Relaxed structures: Pm-3m LaZn(110) on Fm-3m NiSi2(110)

1 cell of LaZn(110) on 1 of NiSi2(110), with [001] along [1-10]; the film is strained by +1.7% and +1.7% in the plane and −1.5% along its normal. The learned potential PET-MAD placed the film on the substrate, for up to three pairs of terminations. DFT then relaxed up to 6 Å on each side of the interface, with the rest of the substrate held and the rest of the film rigid, and the same atoms of each slab alone.

The interface (5 La, 7 Ni, 14 Si and 5 Zn atoms), relaxed in r2SCAN+rVV10:
31
Lattice="3.8004 0 0 0 5.3745 0 0 0 38.4" pbc="T T F"
Si 1.904 1.429 7.212
Si 1.905 3.952 7.21
Ni 0.003 0.004 7.322
Si 0.003 1.353 9.109
Si 0.002 4.027 9.108
Ni 1.902 2.69 9.26
Ni 0 0.001 11.052
Si 1.901 1.33 11.058
Si 1.9 4.046 11.06
Si 0 1.344 12.937
Ni 1.9 2.687 12.937
Si 0 4.031 12.937
Ni 0 0 14.832
Si 1.9 1.343 14.831
Si 1.9 4.032 14.831
Ni 1.9 2.687 16.683
Si 3.8 1.334 16.767
Si 3.8 4.04 16.767
Ni 3.8 0 18.635
Si 1.9 1.355 18.626
Si 1.9 4.019 18.626
La 0 2.688 20.744
Zn 1.899 0 20.785
La 3.798 0.007 23.402
Zn 1.899 2.694 23.466
Zn 1.899 0.006 26.018
La 3.799 2.693 26.018
La 0.002 0.006 28.546
Zn 1.903 2.697 28.675
La 3.798 2.68 31.146
Zn 1.903 5.365 31.072

The slab of Fm-3m NiSi2(110) alone (7 Ni and 14 Si atoms), relaxed in r2SCAN+rVV10:
21
Lattice="3.8004 0 0 0 5.3745 0 0 0 25.6" pbc="T T F"
Si 1.904 1.429 7.074
Si 1.905 3.952 7.072
Ni 0.003 0.004 7.183
Si 0.003 1.353 8.971
Si 0.002 4.027 8.969
Ni 1.902 2.69 9.122
Ni 0 0.001 10.914
Si 1.901 1.33 10.92
Si 1.9 4.046 10.922
Si 0 1.344 12.799
Ni 1.9 2.687 12.799
Si 0 4.031 12.799
Si 1.9 1.332 14.685
Si 1.9 4.041 14.686
Ni 0 5.374 14.705
Ni 1.9 2.687 16.489
Si 0 1.351 16.646
Si 0 4.022 16.646
Ni 0 5.374 18.438
Si 1.9 1.421 18.517
Si 1.9 3.953 18.517

The strained slab of Pm-3m LaZn(110) alone (5 La and 5 Zn atoms), relaxed in r2SCAN+rVV10:
10
Lattice="3.8004 0 0 0 5.3745 0 0 0 24" pbc="T T F"
Zn 1.895 0.018 6.934
La 3.795 2.705 6.911
La 3.795 0.019 9.42
Zn 1.895 2.706 9.376
Zn 1.895 0.018 12.02
La 3.795 2.705 12.02
La 3.798 0.018 14.548
Zn 1.899 2.709 14.677
Zn 1.899 0.003 17.074
La 3.794 2.692 17.148
